Relaxed point defects in Zn2LiAlS4 (Pmn21)

Each is one defect in a periodic cell, named by the atoms that it adds and removes. Nearby atoms may have rearranged, and its site needn't be the most stable one. Unless it was free, the lattice is the bulk crystal's, which may come from another functional.

P in place of one S atom (Al8Li8PS31Zn16, charge +1), loosely relaxed in r2SCAN:
64
Lattice="7.7028 6.5494 -6.2334 7.7028 -6.5494 -6.2334 -7.7028 6.5494 -6.2334" pbc="T T T"
S 7.703 5.644 -16.297
Zn 5.798 4.512 -15.57
Zn 9.607 4.512 -15.572
S 1.984 10.915 -13.293
S 3.791 0.953 -13.203
S 11.613 0.952 -13.203
S 2.047 4.328 -13.224
S 5.739 4.289 -13.245
S 9.666 4.29 -13.248
S 3.877 7.487 -13.198
Zn 2.005 8.726 -12.558
Zn 5.685 2.06 -12.547
Zn 9.718 2.06 -12.548
Al 3.883 5.351 -12.457
Li 7.703 5.468 -12.483
Zn 1.919 2.16 -12.405
S 3.842 -1.105 -10.174
S 11.564 -1.106 -10.174
S 5.878 2.149 -10.215
S 9.526 2.15 -10.215
S 3.862 5.341 -10.204
S -1.943 8.892 -10.221
S 1.94 8.891 -10.22
S -1.829 2.299 -10.074
S 1.826 2.296 -10.073
S 7.701 5.548 -10.074
S 7.702 -1.052 -9.896
Al -0.001 8.037 -9.703
Li 3.835 1.151 -9.374
Al 7.702 1.156 -9.374
Li 11.57 1.151 -9.375
Zn 5.805 4.365 -9.398
Zn 9.599 4.366 -9.4
Li 3.833 7.588 -9.383
Zn 5.691 -2.226 -9.335
Zn 9.713 -2.225 -9.335
Al -0.002 1.232 -9.312
Zn -1.945 4.472 -9.182
Zn 1.948 4.47 -9.181
P 0.002 5.844 -9.22
S -0.001 7.379 -7.433
Li 7.702 -1.096 -7.227
S 0 1.187 -7.056
S 7.702 1.25 -7.108
S 5.718 4.365 -7.058
S 7.702 -5.367 -7.046
S 5.655 -2.222 -6.991
S 3.824 0.936 -6.965
S -2.076 4.299 -6.855
S 2.075 4.299 -6.855
Zn 5.697 2.176 -6.325
Li 7.703 5.464 -6.253
Zn 5.783 -4.389 -6.172
Al 3.818 -1.2 -6.224
Zn -1.956 2.087 -6.17
Zn 1.957 2.087 -6.169
Al -3.909 5.378 -6.194
Al 3.908 5.378 -6.194
Li -0.001 5.233 -6.067
S 3.841 -1.209 -3.97
S -1.857 2.138 -3.845
S 1.857 2.139 -3.845
Li 3.869 1.038 -3.15
Al 0 1.125 -3.071

P in place of one S atom (Al8Li8PS31Zn16, charge +3), relaxed in r2SCAN:
64
Lattice="7.7028 6.5494 -6.2334 7.7028 -6.5494 -6.2334 -7.7028 6.5494 -6.2334" pbc="T T T"
S 7.653 5.458 -16.262
Zn 9.653 4.438 -15.558
Zn 5.687 4.387 -15.544
S 7.708 1.25 -13.297
S 3.945 0.987 -13.204
S 5.607 4.393 -13.215
S 9.686 4.405 -13.236
S 2.004 10.972 -13.243
S 11.536 1.044 -13.149
S 3.805 7.55 -13.127
Zn 1.962 1.875 -12.624
S 1.921 4.334 -12.618
Li 7.662 5.472 -12.5
Zn 1.93 8.783 -12.496
Zn 5.758 2.238 -12.391
Zn 9.68 2.232 -12.412
Li 0.004 12.042 -12.446
Al 3.907 5.488 -12.252
P 0.786 4.043 -10.79
S 11.504 -1.166 -10.182
S 3.816 -1.093 -10.216
S 1.674 2.111 -10.225
S -1.966 2 -10.126
S 5.847 2.248 -10.084
S 9.563 2.233 -10.095
S 7.747 5.575 -10.103
S -1.901 8.725 -10.132
S 1.894 8.747 -10.131
S 7.626 -0.942 -9.958
S 4.108 5.565 -10.037
Zn 9.508 -2.186 -9.942
Zn 5.66 -2.171 -9.331
Al -0.133 1.016 -9.299
Li 11.426 1.007 -9.282
Li 3.891 1.149 -9.333
Al 7.708 1.267 -9.328
Zn 9.613 4.448 -9.347
Li -3.847 7.605 -9.343
Li 3.916 7.782 -9.262
Zn -2.391 4.003 -9.22
Zn 5.946 4.415 -9.244
Zn 2.221 4.739 -9.151
Al -0.002 8.326 -9.178
Li 7.701 -1.075 -7.295
S 7.644 -5.371 -7.128
S -0.033 1.185 -7.077
S 7.704 1.247 -7.07
S 5.654 -2.18 -7.007
S -1.993 4.355 -7.024
S 3.853 1.027 -6.949
S 2.003 4.413 -6.923
S 5.723 4.403 -6.937
Al 3.834 -1.122 -6.252
Zn 1.928 2.121 -6.274
Zn 5.75 2.198 -6.265
Zn 5.745 -4.358 -6.232
Zn -1.967 2.152 -6.217
Al -3.841 5.399 -6.238
Li -0.041 5.523 -6.235
Al 3.889 5.463 -6.211
S 3.869 -1.153 -3.985
S 1.857 2.136 -3.905
S -1.838 2.24 -3.91
Al -0.034 1.152 -3.147

P in place of one S atom (Al8Li8PS31Zn16, charge +2, atomic moments summing to 0.6 μB), relaxed in r2SCAN:
64
Lattice="7.7028 6.5494 -6.2334 7.7028 -6.5494 -6.2334 -7.7028 6.5494 -6.2334" pbc="T T T"
S 7.699 5.372 -16.26
Zn 5.723 4.28 -15.543
Zn 9.681 4.28 -15.548
S 7.7 1.215 -13.319
S 1.983 4.444 -13.295
S 5.685 4.364 -13.23
S 9.728 4.363 -13.227
S 3.861 7.558 -13.188
S 2.003 10.922 -13.219
S 3.814 1.031 -13.101
S 11.562 1.01 -13.098
Zn 1.888 2.245 -12.668
Al 3.847 5.407 -12.488
Zn 1.937 8.722 -12.468
Li 0.002 11.997 -12.467
Zn 5.766 2.177 -12.448
Zn 9.624 2.181 -12.438
Li 7.706 5.354 -12.413
S -1.084 2.387 -10.273
P 1.073 2.415 -10.316
S 3.837 -1.196 -10.196
S 11.567 -1.212 -10.215
S 3.842 5.282 -10.222
S 7.691 -0.994 -10.091
S 5.852 2.177 -10.12
S 9.534 2.179 -10.114
S -0.003 5.664 -10.101
S -1.878 8.677 -10.127
S 1.904 8.681 -10.127
S 7.706 5.511 -10.05
Zn 5.801 -2.16 -9.37
Zn 9.589 -2.151 -9.399
Li 4.006 0.973 -9.302
Li 11.373 0.958 -9.321
Al 7.694 1.14 -9.345
Zn 5.809 4.361 -9.322
Zn 9.603 4.361 -9.307
Zn -1.86 4.577 -9.275
Zn 1.874 4.59 -9.306
Li -3.868 7.554 -9.333
Li 3.868 7.563 -9.313
Al 0.017 7.785 -9.333
Al 0.058 0.766 -9.037
S 7.703 -5.425 -7.148
S 7.698 1.22 -7.094
S 5.726 -2.138 -7.025
S 2.002 4.348 -7.018
S -2.003 4.369 -6.992
S 5.705 4.366 -6.998
S 3.838 0.995 -6.938
S -0.019 1.103 -6.888
Zn 5.791 -4.356 -6.469
Li 7.705 -1.008 -6.289
Li -0.001 5.506 -6.257
Al 3.862 -1.157 -6.229
Zn -1.988 2.178 -6.179
Zn 1.96 2.154 -6.183
Zn 5.76 2.168 -6.234
Al -3.871 5.404 -6.217
Al 3.87 5.383 -6.234
S 3.869 -1.281 -3.968
S -1.867 2.167 -3.858
S 1.865 2.172 -3.867
Al 0.004 1.117 -3.179

P in place of one S atom (Al20Li20PS79Zn40, charge -1), relaxed in r2SCAN:
160
Lattice="15.4056 0 0 7.7028 -6.5494 -12.4667 7.7028 13.0988 -6.2334" pbc="T T T"
S 21.258 2.171 -16.372
S 24.959 2.17 -16.372
S 19.264 5.337 -16.444
S 26.956 5.338 -16.444
S 13.555 2.167 -16.35
S 17.256 2.167 -16.349
S 15.407 5.532 -16.28
S 23.111 5.533 -16.29
Al 15.406 1.144 -15.577
Li 19.263 1.059 -15.585
Al 23.108 1.147 -15.599
Li 26.954 1.058 -15.586
Zn 13.498 4.377 -15.576
Zn 17.319 4.377 -15.575
Zn 21.201 4.364 -15.575
Zn 25.023 4.364 -15.573
Li 19.263 7.596 -15.592
Li 26.954 7.596 -15.592
Al 15.405 7.702 -15.599
Al 23.108 7.684 -15.586
S 23.108 1.219 -13.355
S 9.73 -2.19 -13.262
S 21.08 -2.19 -13.263
S 15.405 1.2 -13.318
S 15.406 7.737 -13.33
S 23.109 7.738 -13.324
S 13.409 -2.172 -13.239
S 17.401 -2.172 -13.238
S 11.547 0.999 -13.166
S 19.263 0.998 -13.166
S 13.397 4.371 -13.235
S 17.414 4.371 -13.234
S 21.102 4.367 -13.239
S 25.115 4.367 -13.237
S 11.55 7.553 -13.168
S 19.262 7.553 -13.168
Li 23.109 -1.064 -12.576
Zn 13.464 -4.376 -12.467
Zn 17.345 -4.375 -12.466
Al 11.554 -1.153 -12.451
Al 19.257 -1.153 -12.45
Li 15.405 -1.059 -12.473
Zn 13.453 2.164 -12.457
Zn 17.357 2.163 -12.457
Al 11.55 5.406 -12.467
Al 19.262 5.405 -12.466
Li 15.405 5.488 -12.483
Li 23.108 5.48 -12.477
Zn 13.47 8.732 -12.476
Zn 17.342 8.731 -12.475
Zn 21.171 8.729 -12.47
Zn 25.048 8.728 -12.469
Zn 9.634 -4.369 -12.425
Zn 21.174 -4.369 -12.426
Zn 21.18 2.159 -12.428
Zn 25.036 2.158 -12.427
S 11.572 -1.229 -10.206
S 19.239 -1.228 -10.205
P 7.702 -1.016 -10.185
S 11.562 5.369 -10.207
S 19.252 5.369 -10.207
S 9.573 -4.406 -10.104
S 13.561 -4.39 -10.125
S 17.249 -4.39 -10.124
S 21.238 -4.406 -10.104
S 15.405 -1.006 -10.051
S 9.551 2.213 -10.108
S 13.552 2.167 -10.118
S 17.259 2.165 -10.119
S 21.262 2.213 -10.108
S 15.407 5.541 -10.053
S 23.11 5.563 -10.051
S 13.558 8.724 -10.125
S 17.254 8.724 -10.124
S 21.263 8.73 -10.123
S 24.956 8.731 -10.123
Zn 13.49 -2.178 -9.352
Zn 17.32 -2.177 -9.352
Zn 9.511 -2.117 -9.384
Zn 21.299 -2.117 -9.383
Li 11.525 1.035 -9.381
Li 19.287 1.036 -9.381
Al 7.703 1.089 -9.374
Al 15.405 1.141 -9.354
Zn 17.324 4.37 -9.351
Li 11.555 7.62 -9.367
Li 19.257 7.62 -9.366
Al 15.406 7.695 -9.362
Zn 13.502 10.933 -9.364
Zn 17.312 10.934 -9.366
Zn 9.618 4.385 -9.346
Zn 13.491 4.372 -9.35
Zn 21.198 4.384 -9.346
Al 23.11 7.704 -9.349
Zn 9.622 10.933 -9.344
Zn 21.195 10.931 -9.344
S 7.702 1.228 -7.085
S 15.405 1.2 -7.094
S 15.404 7.742 -7.101
S 7.703 7.755 -7.086
S 5.673 -2.185 -6.999
S 9.731 -2.185 -6.999
S 13.413 -2.169 -7.006
S 17.397 -2.17 -7.005
S 9.708 4.389 -7.003
S 13.401 4.378 -7.008
S 17.409 4.378 -7.009
S 21.103 4.39 -7.003
S 9.708 10.929 -7.002
S 13.403 10.927 -7.017
S 17.406 10.927 -7.018
S 21.103 10.93 -7.002
S 11.546 1.003 -6.942
S 19.263 1.003 -6.942
S 11.551 7.56 -6.944
S 19.258 7.56 -6.943
Li 7.702 -1.056 -6.318
Li 15.405 12.04 -6.25
Al 11.553 -1.151 -6.236
Al 19.257 -1.152 -6.237
Li 15.405 -1.054 -6.241
Zn 5.775 2.175 -6.236
Zn 9.629 2.175 -6.235
Zn 13.455 2.166 -6.241
Zn 17.354 2.166 -6.241
Al 11.553 5.41 -6.238
Al 19.257 5.41 -6.238
Li 7.703 5.493 -6.243
Li 15.405 5.488 -6.246
Zn 9.643 8.728 -6.221
Zn 13.467 8.725 -6.242
Zn 17.342 8.726 -6.242
Zn 21.167 8.727 -6.222
Li 7.703 12.049 -6.239
Al 11.559 11.96 -6.237
Al 19.251 11.959 -6.238
S 3.851 -1.19 -3.97
S 11.558 -1.191 -3.97
S 11.547 5.358 -3.981
S 19.264 5.356 -3.98
S 7.703 -0.996 -3.851
S 5.853 2.177 -3.889
S 9.552 2.177 -3.888
S 13.559 2.17 -3.903
S 17.252 2.17 -3.901
S 15.407 -1.002 -3.815
S 7.703 5.549 -3.818
S 15.404 5.537 -3.82
Li 3.85 1.066 -3.128
Al 7.702 1.146 -3.126
Li 11.556 1.065 -3.128
Al 15.405 1.151 -3.114
Zn 5.792 4.374 -3.105
Zn 9.615 4.375 -3.104
Zn 13.479 4.369 -3.116
Zn 17.329 4.37 -3.115
S 7.702 1.196 -0.863
S 15.404 1.204 -0.858
S 3.847 1.006 -0.705
S 11.556 1.005 -0.705

P in place of one S atom (Al20Li20PS79Zn40, atomic moments summing to 0.5 μB), relaxed in r2SCAN:
160
Lattice="15.4056 0 0 7.7028 -6.5494 -12.4667 7.7028 13.0988 -6.2334" pbc="T T T"
S 19.262 5.337 -16.443
S 26.959 5.337 -16.444
S 13.556 2.168 -16.35
S 17.255 2.168 -16.348
S 21.263 2.167 -16.35
S 24.955 2.166 -16.349
S 15.408 5.528 -16.286
S 23.111 5.536 -16.29
Al 15.405 1.144 -15.579
Li 19.257 1.058 -15.59
Al 23.108 1.145 -15.573
Li 26.961 1.058 -15.591
Zn 13.496 4.372 -15.576
Zn 17.321 4.372 -15.575
Zn 21.202 4.371 -15.58
Zn 25.024 4.371 -15.58
Li 19.276 7.584 -15.589
Li 26.941 7.584 -15.589
Al 15.406 7.679 -15.586
Al 23.108 7.684 -15.583
S 15.404 1.199 -13.319
S 23.108 1.211 -13.304
S 15.406 7.744 -13.325
S 23.109 7.745 -13.323
S 9.724 -2.188 -13.22
S 13.41 -2.179 -13.239
S 17.4 -2.179 -13.24
S 21.085 -2.188 -13.22
S 11.555 1.005 -13.167
S 19.253 1.005 -13.167
S 13.4 4.376 -13.236
S 17.411 4.377 -13.234
S 21.103 4.385 -13.241
S 25.114 4.385 -13.24
S 11.553 7.558 -13.171
S 19.26 7.558 -13.171
Li 23.107 -1.077 -12.639
Zn 9.647 -4.401 -12.451
Zn 13.468 -4.384 -12.461
Zn 17.341 -4.384 -12.46
Zn 21.162 -4.401 -12.451
Al 11.573 -1.143 -12.458
Li 15.405 -1.059 -12.477
Al 19.237 -1.143 -12.458
Zn 13.467 2.176 -12.452
Zn 17.342 2.176 -12.452
Zn 21.155 2.19 -12.456
Zn 25.061 2.191 -12.455
Al 11.557 5.413 -12.464
Al 19.255 5.412 -12.464
Li 15.405 5.489 -12.478
Li 23.108 5.493 -12.475
Zn 13.468 8.723 -12.465
Zn 17.346 8.721 -12.465
Zn 21.172 8.726 -12.462
Zn 25.048 8.725 -12.462
S 11.588 -1.206 -10.205
S 19.222 -1.206 -10.205
S 11.567 5.374 -10.204
S 19.245 5.373 -10.204
S 9.575 -4.432 -10.12
S 13.56 -4.385 -10.121
S 17.251 -4.385 -10.121
S 21.237 -4.433 -10.121
S 15.405 -1.005 -10.055
S 9.57 2.226 -10.122
S 13.556 2.175 -10.114
S 17.255 2.174 -10.113
S 21.242 2.226 -10.123
S 15.406 5.542 -10.052
S 23.11 5.563 -10.052
S 13.561 8.722 -10.123
S 17.25 8.721 -10.123
S 21.259 8.726 -10.121
S 24.959 8.727 -10.121
P 7.702 -1.04 -9.884
Zn 9.645 -2.206 -9.385
Zn 21.164 -2.208 -9.387
Li 11.546 1.053 -9.363
Li 19.266 1.054 -9.363
Al 7.702 1.23 -9.366
Li 11.558 7.623 -9.356
Li 19.254 7.623 -9.356
Zn 13.499 10.924 -9.35
Zn 13.509 -2.184 -9.341
Zn 17.301 -2.183 -9.341
Al 15.405 1.143 -9.347
Zn 9.626 4.416 -9.34
Zn 13.494 4.379 -9.339
Zn 17.317 4.378 -9.339
Zn 21.189 4.417 -9.341
Al 15.406 7.69 -9.349
Al 23.109 7.707 -9.347
Zn 9.62 10.927 -9.344
Zn 17.316 10.923 -9.349
Zn 21.196 10.926 -9.344
S 7.702 1.218 -7.095
S 15.405 1.199 -7.087
S 15.406 7.739 -7.086
S 7.703 7.752 -7.087
S 5.685 -2.183 -7.017
S 9.72 -2.184 -7.015
S 13.409 -2.171 -7.002
S 17.4 -2.172 -7.002
S 9.708 4.384 -7
S 13.402 4.379 -6.998
S 17.408 4.379 -6.997
S 21.103 4.384 -7
S 9.706 10.926 -7.004
S 13.405 10.92 -7.008
S 17.405 10.92 -7.007
S 21.104 10.926 -7.004
S 11.553 1.005 -6.936
S 19.255 1.006 -6.936
S 11.553 7.557 -6.932
S 19.257 7.558 -6.932
Li 7.702 -1.065 -6.263
Al 11.555 -1.148 -6.236
Li 15.405 -1.056 -6.24
Al 19.255 -1.148 -6.237
Zn 5.759 2.177 -6.228
Zn 9.645 2.177 -6.227
Zn 13.464 2.174 -6.227
Zn 17.346 2.174 -6.227
Al 11.556 5.409 -6.227
Al 19.255 5.409 -6.228
Li 7.703 5.494 -6.244
Li 15.405 5.486 -6.227
Zn 9.642 8.724 -6.221
Zn 13.469 8.719 -6.227
Zn 17.342 8.72 -6.225
Zn 21.17 8.724 -6.222
Al 11.558 11.949 -6.236
Al 19.252 11.949 -6.236
Li 7.702 12.038 -6.243
Li 15.405 12.035 -6.247
S 3.854 -1.198 -3.975
S 11.554 -1.199 -3.974
S 11.555 5.351 -3.966
S 19.258 5.351 -3.966
S 5.854 2.175 -3.889
S 9.551 2.174 -3.888
S 13.556 2.171 -3.886
S 17.255 2.171 -3.885
S 7.704 -1.005 -3.834
S 15.407 -1.006 -3.818
S 7.703 5.545 -3.822
S 15.406 5.537 -3.791
Li 3.854 1.057 -3.133
Al 7.702 1.143 -3.122
Li 11.552 1.057 -3.133
Al 15.405 1.142 -3.116
Zn 5.795 4.376 -3.109
Zn 9.612 4.377 -3.11
Zn 13.486 4.367 -3.101
Zn 17.327 4.369 -3.101
S 7.702 1.191 -0.861
S 15.404 1.198 -0.858
S 3.856 0.998 -0.712
S 11.546 0.998 -0.711
